Relaxed point defects in Ag2HgGeSe4 (I-42m)

Each is one defect in a periodic cell, named by the atoms that it adds and removes. Nearby atoms may have rearranged, and its site needn't be the most stable one. Unless it was free, the lattice is the bulk crystal's, which may come from another functional.

Ge in place of one Se atom (Ag12Ge7Hg6Se23, charge -2), relaxed in r2SCAN:
48
Lattice="2.9614 -8.8843 -6.0652 2.9614 8.8843 -6.0652 8.8843 -2.9614 6.0652" pbc="T T T"
Hg 5.891 -0.039 -11.915
Ag 5.978 -2.862 -9.071
Ag 9.045 -0.019 -8.843
Ag 5.853 3.161 -8.845
Ge 7.105 1.234 -7.989
Se 7.24 -4.635 -7.525
Se 10.593 -1.534 -7.474
Se 4.487 -1.428 -7.464
Se 4.401 4.75 -7.482
Hg 8.638 2.573 -6.467
Ge 6 0.022 -6.214
Hg 3.038 2.875 -6.064
Ge 5.9 -5.948 -6.027
Hg 8.779 -2.983 -6.019
Ge 11.813 -0.069 -6.021
Ge 5.905 5.915 -5.997
Se 10.502 1.354 -4.661
Se 7.322 4.546 -4.696
Se 7.283 -7.277 -4.595
Se 4.566 -4.585 -4.594
Se 10.534 -4.568 -4.593
Se 7.219 -1.363 -4.59
Se 4.619 1.281 -4.615
Se 13.275 -1.204 -4.52
Se 4.713 7.359 -4.503
Ag 11.95 -2.925 -3.063
Ag 8.896 0.021 -3.09
Ag 5.951 2.996 -3.115
Ag 8.864 -5.844 -3.01
Ag 5.929 -2.992 -2.973
Ag 2.969 0.075 -2.977
Se 10.142 -7.616 -1.487
Se 10.245 -1.6 -1.483
Se 7.563 1.648 -1.474
Se 7.524 -4.32 -1.367
Se 4.27 -1.626 -1.441
Se 1.563 1.596 -1.382
Se 10.238 4.346 -1.389
Hg 11.772 -6.043 -0.064
Hg 5.903 0.013 -0.054
Ge 8.909 -2.955 -0.036
Ge 8.9 2.96 0.021
Se 10.283 -4.249 1.427
Se 7.61 -1.56 1.418
Se 10.293 1.654 1.451
Ag 8.788 -5.781 2.893
Ag 6.012 -3.01 2.89
Ag 8.962 0.047 3.039

Ge in place of one Ag atom (Ag11Ge7Hg6Se24, charge +3), relaxed in r2SCAN:
48
Lattice="2.9614 -8.8843 -6.0652 2.9614 8.8843 -6.0652 8.8843 -2.9614 6.0652" pbc="T T T"
Ge 5.909 2.96 -9.093
Ag 6.002 -2.954 -9.048
Se 7.163 1.397 -7.666
Se 4.645 4.436 -7.64
Se 4.525 -1.445 -7.494
Se 10.53 -1.351 -7.451
Se 7.152 -4.603 -7.373
Hg 8.892 -3.025 -6.055
Ge 5.765 -0.008 -6.074
Ge 5.901 -6.052 -5.952
Se 7.241 -1.274 -4.713
Se 10.624 -4.509 -4.613
Se 10.415 1.313 -4.615
Se 4.586 1.432 -4.599
Se 7.329 4.51 -4.607
Se 4.717 7.115 -4.607
Se 7.334 -7.271 -4.532
Se 13.302 -1.268 -4.489
Se 4.475 -4.628 -4.435
Ag 9.03 -5.859 -3.059
Ag 5.899 -2.845 -3.075
Ag 11.851 2.861 -3.103
Ag 5.969 -8.886 -3.025
Ag 11.968 -2.936 -2.987
Ag 8.748 0.021 -3
Ag 2.917 0.165 -3.011
Ag 8.887 5.919 -2.977
Ag 5.884 3.071 -2.936
Se 7.549 -4.277 -1.571
Se 10.137 -1.672 -1.556
Se 10.263 -7.59 -1.485
Se 4.278 -1.546 -1.494
Se 10.269 4.258 -1.488
Se 1.506 1.67 -1.394
Se 7.504 1.669 -1.431
Hg 0.26 -0.311 -0.183
Hg 11.542 -5.785 -0.062
Ge 8.881 -8.805 0.018
Hg 6.086 -5.792 0.013
Ge 3.137 -3.019 -0.042
Ge 8.819 -2.958 -0.027
Hg 5.942 -0.009 0.003
Ge 8.916 2.949 0.003
Hg 11.597 -0.249 0.085
Se 7.501 -1.635 1.447
Se 10.342 1.664 1.432
Se 10.165 -4.204 1.518
Ag 8.922 0.028 2.862

Ge in place of one Ag atom (Ag11Ge7Hg6Se24, charge +1), relaxed in r2SCAN:
48
Lattice="2.9614 -8.8843 -6.0652 2.9614 8.8843 -6.0652 8.8843 -2.9614 6.0652" pbc="T T T"
Ag 5.983 -2.924 -9.061
Se 7.303 -4.61 -7.57
Se 4.563 -1.363 -7.519
Se 10.459 -1.321 -7.498
Se 7.247 1.293 -7.486
Se 4.456 4.562 -7.378
Ge 5.958 -5.949 -6.123
Hg 8.866 -3.014 -6.068
Ge 5.888 -0.066 -6.02
Hg 8.897 2.957 -6.017
Ge 5.921 5.905 -6.014
Se 4.593 -4.561 -4.724
Se 13.237 -1.349 -4.675
Se 7.333 -7.208 -4.643
Se 10.58 -4.519 -4.61
Se 7.266 -1.376 -4.589
Se 4.603 1.332 -4.588
Se 10.507 1.327 -4.581
Se 7.315 4.613 -4.584
Se 4.632 7.301 -4.573
Ag 5.994 -8.781 -3.078
Ag 8.944 -5.823 -3.057
Ag 6.005 2.95 -3.068
Ge 2.95 -5.859 -3.008
Ag 5.876 -2.996 -3.036
Ag 11.917 -2.88 -3
Ag 8.845 0.028 -3.012
Ag 2.971 0.054 -2.989
Se 10.186 -7.561 -1.497
Se 7.504 -4.338 -1.457
Se 4.248 -1.664 -1.467
Se 10.157 -1.664 -1.477
Se 1.573 1.642 -1.478
Se 10.212 4.259 -1.488
Se 7.518 1.6 -1.412
Hg 11.725 -5.894 -0.084
Hg 0.081 -0.146 -0.129
Ge 8.861 -8.868 -0.01
Ge 8.84 -3.001 0.008
Hg 5.882 -0.077 -0.019
Ge 8.883 2.943 0.015
Hg 11.688 -0.162 0.097
Se 10.248 -4.268 1.463
Se 7.543 -1.625 1.453
Se 10.27 1.669 1.481
Ag 8.949 -5.933 2.992
Ag 8.891 0.042 2.966
Ag 5.948 -2.892 3.1

Ge in place of one Ag atom (Ag11Ge7Hg6Se24, charge +2, atomic moments summing to 0.7 μB), relaxed in r2SCAN:
48
Lattice="2.9614 -8.8843 -6.0652 2.9614 8.8843 -6.0652 8.8843 -2.9614 6.0652" pbc="T T T"
Ag 5.979 -2.922 -9.051
Se 7.223 -4.599 -7.474
Se 4.536 -1.391 -7.503
Se 10.497 -1.345 -7.479
Se 7.213 1.338 -7.549
Se 4.552 4.501 -7.507
Hg 8.89 -3.026 -6.056
Ge 5.922 -5.989 -6.037
Ge 5.836 -0.039 -6.039
Se 7.316 -7.238 -4.584
Se 4.54 -4.566 -4.596
Se 10.603 -4.523 -4.6
Se 7.264 -1.329 -4.645
Se 13.266 -1.319 -4.614
Se 10.459 1.318 -4.596
Se 4.597 1.376 -4.585
Se 7.323 4.553 -4.601
Se 4.682 7.205 -4.584
Ag 8.984 -5.854 -3.054
Ag 5.891 -2.917 -3.051
Ag 5.975 -8.829 -3.026
Ge 2.947 -5.906 -3.031
Ag 11.947 -2.89 -3.009
Ag 8.794 0.028 -2.993
Ag 2.932 0.118 -2.994
Ag 5.941 3.016 -2.996
Ag 8.897 5.947 -2.982
Se 10.223 -7.579 -1.489
Se 7.53 -4.305 -1.517
Se 10.151 -1.666 -1.513
Se 4.257 -1.605 -1.484
Se 10.238 4.262 -1.484
Se 7.507 1.638 -1.413
Se 1.529 1.668 -1.437
Hg 0.194 -0.249 -0.169
Hg 11.638 -5.844 -0.068
Ge 8.868 -8.844 0.005
Hg 6.014 -5.872 0.016
Ge 3.047 -3.006 0.003
Ge 8.832 -2.978 -0.008
Hg 5.893 -0.038 -0.006
Ge 8.902 2.943 0.015
Hg 11.672 -0.195 0.073
Se 7.515 -1.628 1.444
Se 10.205 -4.237 1.492
Se 10.317 1.663 1.453
Ag 8.896 0.037 2.897
Ag 8.92 -5.981 2.979

Ge in place of one Hg atom (Ag12Ge7Hg5Se24, charge +2), relaxed in r2SCAN:
48
Lattice="2.9614 -8.8843 -6.0652 2.9614 8.8843 -6.0652 8.8843 -2.9614 6.0652" pbc="T T T"
Ag 5.948 -2.889 -9.031
Ag 5.953 2.944 -9.025
Se 7.153 -4.707 -7.543
Se 10.444 -1.413 -7.54
Se 4.542 -1.347 -7.477
Se 7.248 1.299 -7.461
Se 4.52 4.567 -7.531
Hg 8.767 -3.049 -6.075
Hg 8.872 2.915 -6.064
Ge 5.863 -5.97 -5.968
Ge 5.891 -0.042 -6.006
Se 13.375 -1.469 -4.718
Se 4.437 7.409 -4.705
Se 7.305 -7.264 -4.6
Se 4.551 -4.578 -4.578
Se 10.516 -4.541 -4.591
Se 7.304 -1.335 -4.585
Se 10.62 1.271 -4.612
Se 4.606 1.359 -4.557
Se 7.229 4.697 -4.611
Ag 5.913 -8.853 -3.052
Ag 11.925 -2.924 -3.063
Ag 2.912 0.041 -3.054
Ag 8.897 -5.856 -2.997
Ag 5.938 -2.927 -3.044
Ag 8.902 0.078 -3.016
Ag 5.984 3.011 -3.049
Se 10.224 -7.594 -1.523
Se 4.275 -1.583 -1.498
Se 10.219 -1.636 -1.521
Se 7.487 -4.32 -1.443
Se 1.443 1.451 -1.366
Se 7.606 1.711 -1.445
Se 10.354 4.434 -1.355
Ge 8.885 -8.943 -0.098
Ge 2.939 -2.952 -0.087
Hg 11.799 -5.982 -0.034
Ge 8.897 -2.985 -0.046
Hg 11.836 -0.115 -0.019
Hg 5.936 -0.018 -0.033
Ge 11.834 5.898 -0.006
Ge 8.913 2.954 0.113
Se 10.248 -4.296 1.407
Se 7.585 -1.602 1.391
Se 10.318 1.622 1.486
Ag 8.908 -5.856 3.004
Ag 5.997 -2.896 3.019
Ag 8.936 -0.029 2.988

Hg in place of one Ag atom (Ag31Ge16Hg17Se64, charge +1), relaxed in r2SCAN:
128
Lattice="11.8457 11.8457 0 -11.8457 11.8457 0 0 11.8457 12.1305" pbc="T T T"
Ge -2.983 8.876 -0.001
Ge 2.954 8.866 0.006
Hg -0.041 11.81 0.002
Hg 5.875 11.804 0.007
Ge -8.886 14.754 0.002
Ge 8.873 14.818 0.006
Hg -5.932 17.728 0.011
Hg -0.021 17.718 0.005
Ge -2.97 20.705 0.003
Se 1.659 4.377 1.416
Se 1.638 10.233 1.449
Se 7.557 10.227 1.448
Se 10.238 13.409 1.423
Se 4.321 13.473 1.449
Se -1.595 19.396 1.448
Se -1.611 7.586 1.477
Se 4.331 7.552 1.451
Se -4.294 10.226 1.462
Se -7.502 13.471 1.452
Se -1.596 13.479 1.455
Se -4.28 16.15 1.453
Se 1.637 16.144 1.458
Se 7.542 16.155 1.453
Se 4.335 19.398 1.456
Se 1.645 22.034 1.47
Hg 0.014 3.021 3.035
Ag -2.968 5.968 2.998
Ag 5.941 8.933 3.046
Ag -8.827 11.851 2.987
Ag -2.93 11.88 3.011
Ag 2.988 11.88 3.018
Ag -5.879 14.845 3.046
Ag 5.906 14.865 3.04
Ag -2.926 17.8 3.018
Ag 2.989 17.801 3.01
Ag -2.95 23.696 3.046
Ag -5.913 8.932 3.057
Ag 0.018 8.968 3.051
Ag 0.011 14.855 3.055
Ag -8.828 17.838 3.062
Ag 0.001 20.755 3.061
Se 1.326 7.26 4.597
Se -1.37 10.497 4.627
Se 4.554 10.483 4.617
Se 7.211 13.149 4.579
Se -4.59 13.156 4.602
Se 1.325 13.156 4.598
Se -7.255 16.417 4.611
Se -1.367 16.413 4.626
Se 4.547 16.412 4.628
Se -4.593 19.087 4.592
Se 1.327 19.076 4.598
Se 7.247 19.087 4.604
Se -1.377 22.319 4.631
Se 4.552 22.33 4.63
Se 1.385 24.993 4.621
Se 10.418 16.42 4.659
Ge -0.006 11.823 6.07
Hg -8.825 14.821 6.113
Hg -2.987 14.773 6.064
Hg 2.922 14.756 6.065
Ge -0.011 17.748 6.068
Ge 5.906 17.746 6.061
Ge -11.82 17.755 6.062
Ge -5.917 17.758 6.069
Hg -8.894 20.708 6.084
Hg -3.011 20.669 6.09
Hg 2.927 20.673 6.056
Hg 8.853 20.711 6.055
Ge -5.947 23.657 6.07
Ge -0.045 23.67 6.063
Ge 5.915 23.67 6.062
Hg -3.096 26.536 6.133
Se 1.36 10.505 7.522
Se -1.33 13.184 7.517
Se 4.595 13.185 7.52
Se -4.551 16.441 7.518
Se 1.37 16.442 7.515
Se 7.286 16.453 7.533
Se -7.249 19.107 7.519
Se -1.318 19.117 7.523
Se 4.599 19.111 7.519
Se 10.517 19.093 7.495
Se -4.555 22.365 7.519
Se 1.364 22.382 7.493
Se 7.286 22.363 7.519
Se -1.33 25.047 7.528
Se 4.601 25.02 7.536
Se 1.372 28.275 7.519
Ag 0.024 8.894 9.075
Ag -2.961 11.904 9.107
Ag 2.968 11.889 9.11
Ag -5.874 14.83 9.082
Ag 0.028 14.838 9.054
Ag 5.936 14.853 9.086
Ag -8.86 17.812 9.123
Ag -2.943 17.823 9.109
Ag 2.98 17.814 9.104
Ag 8.908 17.83 9.131
Ag -5.89 20.761 9.08
Ag 0.041 20.779 9.072
Ag 5.95 20.766 9.077
Ag -2.954 23.74 9.127
Ag 2.965 23.732 9.129
Ag 0.033 26.695 9.108
Se 10.2 22.038 10.644
Se 1.582 13.449 10.686
Se -1.621 16.123 10.659
Se 4.271 16.125 10.684
Se -4.324 19.371 10.689
Se 1.606 19.381 10.673
Se 7.513 19.379 10.688
Se -7.56 22.043 10.659
Se -1.635 22.041 10.664
Se 4.287 22.039 10.661
Se -4.34 25.301 10.688
Se 1.593 25.294 10.694
Se 7.533 25.299 10.714
Se -1.64 27.97 10.669
Se 4.297 27.956 10.657
Se 1.597 31.213 10.69
Hg -0.106 17.836 12.066
Hg -5.936 23.63 12.114
Ge -2.973 26.626 12.129
Ge 2.952 26.634 12.129
Hg 5.873 29.59 12.108
Ge 2.966 32.54 12.124
Hg 0.043 35.398 12.07

Ag in place of one Hg atom (Ag33Ge16Hg15Se64, charge -1), relaxed in r2SCAN:
128
Lattice="11.8457 11.8457 0 -11.8457 11.8457 0 0 11.8457 12.1305" pbc="T T T"
Ge -2.973 8.865 0.006
Ge 2.953 8.867 0.003
Ge -2.976 14.79 0.003
Ge 2.952 14.792 0.008
Ge 8.885 14.784 0.041
Hg 5.89 17.72 0.013
Ge 2.941 20.721 0.045
Ag -0.05 23.64 0.002
Se -1.587 7.553 1.442
Se 4.33 7.561 1.448
Se -1.595 13.478 1.45
Se 4.332 13.476 1.448
Se 10.272 13.468 1.411
Se -1.609 19.404 1.441
Se 1.612 22.088 1.417
Se 1.646 4.307 1.454
Se -4.297 10.231 1.451
Se 1.629 10.229 1.456
Se 7.561 10.219 1.451
Se -7.525 13.486 1.451
Se -4.293 16.149 1.455
Se 1.624 16.154 1.453
Se 7.542 16.168 1.461
Se 4.347 19.385 1.455
Ag -0.019 3.005 3.011
Ag -2.921 5.953 3.015
Ag 2.998 5.953 3.008
Ag 5.942 8.939 3.047
Ag -8.882 11.844 2.978
Ag -2.932 11.877 3.017
Ag 3 11.874 3.018
Ag 8.945 11.898 2.978
Ag -5.925 14.856 3.043
Ag -2.93 17.805 3.005
Ag 2.993 17.802 3.015
Ag 0.029 20.794 3.015
Ag -5.917 8.937 3.059
Ag 0.008 8.932 3.062
Ag 0.008 14.859 3.062
Ag 5.94 14.854 3.06
Se 1.331 7.234 4.599
Se -1.372 10.492 4.641
Se 4.56 10.488 4.634
Se 7.26 13.144 4.585
Se -4.604 13.165 4.596
Se 1.328 13.16 4.603
Se -7.292 16.415 4.63
Se -1.375 16.419 4.633
Se 4.556 16.415 4.637
Se 10.49 16.413 4.627
Se -4.599 19.081 4.594
Se 1.313 19.087 4.587
Se 7.254 19.087 4.602
Se -1.363 22.337 4.616
Se 4.548 22.351 4.624
Se 1.319 25.007 4.578
Hg 8.849 14.765 6.036
Hg -2.988 20.692 6.045
Hg 2.928 20.681 6.039
Hg 2.915 26.601 6.042
Hg 2.919 8.849 6.067
Ge -0.01 11.829 6.082
Hg -2.988 14.75 6.067
Hg 2.932 14.76 6.074
Ge -5.934 17.751 6.069
Ge -0.006 17.75 6.07
Ge 5.915 17.754 6.072
Hg 8.851 20.681 6.082
Ge -5.932 23.681 6.07
Ge -0.012 23.676 6.06
Ge 5.911 23.672 6.069
Ge -0.014 29.6 6.074
Se 1.366 10.521 7.532
Se -1.326 13.193 7.536
Se 4.584 13.177 7.533
Se -4.553 16.442 7.514
Se 1.358 16.434 7.523
Se 7.296 16.441 7.512
Se -7.253 19.114 7.521
Se -1.336 19.11 7.517
Se 4.589 19.117 7.518
Se 10.534 19.127 7.533
Se -4.559 22.358 7.512
Se 1.37 22.363 7.506
Se 7.297 22.381 7.522
Se -1.336 25.038 7.514
Se 4.591 25.043 7.516
Se 1.373 28.29 7.515
Ag 0.015 8.948 9.131
Ag -5.885 14.841 9.08
Ag 0.078 14.812 9.12
Ag 5.957 14.835 9.074
Ag -8.871 17.825 9.125
Ag -2.946 17.813 9.129
Ag 2.969 17.816 9.123
Ag 8.902 17.829 9.115
Ag -5.896 20.764 9.087
Ag 0.035 20.758 9.073
Ag 5.962 20.767 9.075
Ag -2.958 23.743 9.117
Ag 2.974 23.746 9.116
Ag 0.033 26.687 9.073
Ag -2.937 11.89 9.157
Ag 2.948 11.926 9.163
Se -1.646 16.111 10.659
Se 4.299 16.128 10.658
Se -4.327 19.378 10.696
Se 1.589 19.375 10.701
Se 7.499 19.361 10.69
Se -7.566 22.03 10.665
Se -1.636 22.044 10.659
Se 4.289 22.049 10.664
Se 10.211 22.065 10.689
Se -4.336 25.293 10.704
Se 1.591 25.301 10.698
Se 7.513 25.318 10.704
Se -1.636 27.968 10.663
Se 4.285 27.964 10.661
Se 1.607 31.222 10.702
Se 1.567 13.429 10.757
Ge 2.94 14.778 12.104
Hg -0.035 17.684 12.118
Hg 5.89 17.724 12.096
Ge 8.883 20.725 12.091
Hg -5.997 23.645 12.126
Hg -0.035 23.644 12.122
Hg 5.924 23.642 12.125
Hg -0.037 29.601 12.12
